Relaxed structures: Fm-3m Al(111) on P42/mnm RuO2(100)

10 cells of Al(111) on 5 of RuO2(100), with [21-3] along [012]; the film is strained by +4.7% and −3.1% in the plane and −0.2% along its normal. The learned potential PET-MAD placed the film on the substrate, for up to three pairs of terminations. DFT then relaxed up to 6 Å on each side of the interface, with the rest of the substrate held and the rest of the film rigid, and the same atoms of each slab alone.

The interface (Al60O60Ru30), relaxed in r2SCAN+rVV10:
150
Lattice="-6.2205 4.4686 0 -3.1103 -8.9371 0 0 0 40.32" pbc="T T F"
O -3.111 -7.348 7.208
O -6.221 -2.88 7.208
O -3.111 -2.88 7.208
O -6.221 1.589 7.208
O -3.111 1.589 7.208
Ru -4.666 -6.78 8.136
Ru -7.776 -2.312 8.136
Ru -4.666 -2.312 8.136
Ru -1.556 -2.312 8.136
Ru -4.666 2.157 8.136
O -6.219 -5.805 8.982
O -3.109 -5.805 8.982
O -6.219 -1.336 8.982
O -3.109 -1.336 8.982
O -6.219 3.132 8.982
O -7.775 -3.597 9.509
O -4.665 -3.597 9.509
O -1.555 -3.597 9.509
O -4.665 0.871 9.509
O -1.555 0.871 9.509
Ru -3.11 -8.931 10.377
Ru -6.22 -4.462 10.377
Ru -3.11 -4.462 10.377
Ru -6.22 0.006 10.377
Ru -3.11 0.006 10.377
O -7.775 -5.333 11.246
O -4.665 -5.333 11.246
O -7.775 -0.864 11.246
O -4.665 -0.864 11.246
O -1.555 -0.864 11.246
O -3.11 -7.568 11.757
O -6.22 -3.099 11.757
O -3.11 -3.099 11.757
O -6.22 1.369 11.757
O -3.11 1.369 11.757
Ru -4.665 -6.703 12.62
Ru -7.776 -2.234 12.62
Ru -4.665 -2.234 12.62
Ru -1.555 -2.234 12.62
Ru -4.665 2.234 12.62
O -6.221 -5.834 13.49
O -3.11 -5.833 13.49
O -6.221 -1.365 13.49
O -3.11 -1.365 13.49
O -6.22 3.104 13.49
O -7.776 -3.599 13.986
O -4.665 -3.599 13.986
O -1.555 -3.599 13.986
O -4.665 0.869 13.986
O -1.555 0.869 13.986
Ru -6.221 -4.476 14.839
Ru -3.112 -4.447 14.849
Ru -0.013 -0.021 14.846
Ru -6.209 0.016 14.873
Ru -3.104 0.007 14.88
O -7.792 -5.313 15.741
O -4.654 -5.293 15.714
O -7.771 -0.83 15.708
O -4.664 -0.857 15.78
O -1.565 -0.883 15.758
O -3.137 -7.552 16.142
O -6.209 -3.101 16.169
O -3.038 1.456 16.195
O -3.138 -3.093 16.253
O -6.206 1.381 16.251
Ru -7.794 -2.257 16.911
Ru -4.604 -6.611 17.058
Ru -4.711 -2.266 17.095
Ru -1.572 -2.245 17.088
Ru -4.588 2.284 17.082
O -6.141 -5.78 17.962
O -6.389 -1.581 18.22
O -3.139 -1.49 18.151
O -6.238 2.992 18.17
O -2.898 -5.954 18.252
O -7.84 -3.717 18.436
O -4.439 0.934 18.413
O -4.591 -7.826 18.612
O -1.48 -3.451 18.75
O -4.716 -3.436 18.837
Al -7.737 -2.232 19.438
Ru -5.733 -0.004 19.383
Ru -6.331 -4.519 19.542
Ru -0.119 0.081 19.602
Ru -2.993 0.164 19.556
Ru -3.067 -4.362 19.655
Al -3.94 -2.057 19.835
Al -6.713 2.154 19.763
Al -4.605 -7.094 20.355
O -4.699 -5.401 20.594
O -7.427 -0.849 20.623
O -4.834 3.189 20.561
Al -4.281 1.525 21.11
O -1.191 -2.413 21.488
O -4.797 -2.172 21.538
Al -1.705 -0.664 21.543
Al -7.868 -4.173 21.585
Al -4.977 -3.968 21.665
Al -5.773 -0.705 21.68
Al -2.137 -3.93 21.768
Al -4.901 0.968 23.85
Al -3.049 -7.084 23.947
Al -5.865 -6.18 23.92
Al -3.69 -4.42 24.02
Al -6.519 -3.511 24.006
Al -4.274 -1.743 23.995
Al -7.146 -0.803 24.015
Al -2.139 0.102 24.019
Al -5.553 3.655 24.015
Al -1.471 -2.565 24.104
Al -4.706 -7.322 26.315
Al -2.528 -5.534 26.315
Al -5.327 -4.641 26.315
Al -8.127 -3.747 26.315
Al -3.15 -2.853 26.315
Al -5.95 -1.96 26.315
Al -0.973 -1.066 26.315
Al -3.772 -0.172 26.315
Al -6.572 0.722 26.315
Al -4.394 2.509 26.315
Al -3.565 -8.513 28.606
Al -4.187 -5.832 28.606
Al -6.986 -4.939 28.606
Al -2.01 -4.045 28.606
Al -4.809 -3.151 28.606
Al -7.608 -2.257 28.606
Al -2.632 -1.364 28.606
Al -5.431 -0.47 28.606
Al -3.254 1.317 28.606
Al -6.053 2.211 28.606
Al -3.022 -6.985 30.887
Al -5.821 -6.092 30.887
Al -3.644 -4.304 30.887
Al -6.443 -3.411 30.887
Al -1.467 -2.517 30.887
Al -4.266 -1.623 30.887
Al -7.065 -0.729 30.887
Al -2.089 0.164 30.887
Al -4.888 1.058 30.887
Al -5.51 3.739 30.887
Al -4.66 -7.264 33.197
Al -2.483 -5.477 33.197
Al -5.282 -4.583 33.197
Al -8.081 -3.689 33.197
Al -3.105 -2.796 33.197
Al -5.904 -1.902 33.197
Al -0.928 -1.008 33.197
Al -3.727 -0.115 33.197
Al -6.526 0.779 33.197
Al -4.349 2.567 33.197

The strained slab of Fm-3m Al(111) alone (Al60), relaxed in r2SCAN+rVV10:
60
Lattice="-6.2205 4.4686 0 -3.1103 -8.9371 0 0 0 25.6" pbc="T T F"
Al -3.793 -8.381 6.989
Al -4.415 -5.7 6.989
Al -7.214 -4.806 6.989
Al -2.238 -3.913 6.989
Al -5.037 -3.019 6.989
Al -7.836 -2.125 6.989
Al -2.86 -1.231 6.989
Al -5.659 -0.338 6.989
Al -3.482 1.45 6.989
Al -6.281 2.344 6.989
Al -3.225 -6.836 9.299
Al -6.025 -5.943 9.299
Al -3.847 -4.155 9.299
Al -6.647 -3.262 9.299
Al -1.67 -2.368 9.299
Al -4.47 -1.474 9.299
Al -7.269 -0.581 9.299
Al -2.292 0.313 9.299
Al -5.092 1.207 9.299
Al -5.714 3.888 9.299
Al -4.867 -7.085 11.653
Al -2.69 -5.297 11.653
Al -5.489 -4.403 11.653
Al -8.289 -3.51 11.653
Al -3.312 -2.616 11.653
Al -6.112 -1.722 11.653
Al -1.135 -0.829 11.653
Al -3.934 0.065 11.653
Al -6.734 0.959 11.653
Al -4.556 2.746 11.653
Al -3.727 -8.276 13.944
Al -4.349 -5.595 13.944
Al -7.148 -4.701 13.944
Al -2.172 -3.808 13.944
Al -4.971 -2.914 13.944
Al -7.77 -2.02 13.944
Al -2.794 -1.126 13.944
Al -5.593 -0.233 13.944
Al -3.416 1.555 13.944
Al -6.215 2.448 13.944
Al -3.184 -6.748 16.225
Al -5.983 -5.854 16.225
Al -3.806 -4.067 16.225
Al -6.605 -3.173 16.225
Al -1.629 -2.279 16.225
Al -4.428 -1.386 16.225
Al -7.227 -0.492 16.225
Al -2.251 0.402 16.225
Al -5.05 1.295 16.225
Al -5.672 3.977 16.225
Al -4.822 -7.027 18.534
Al -2.645 -5.24 18.534
Al -5.444 -4.346 18.534
Al -8.243 -3.452 18.534
Al -3.267 -2.558 18.534
Al -6.066 -1.665 18.534
Al -1.089 -0.771 18.534
Al -3.889 0.123 18.534
Al -6.688 1.016 18.534
Al -4.511 2.804 18.534
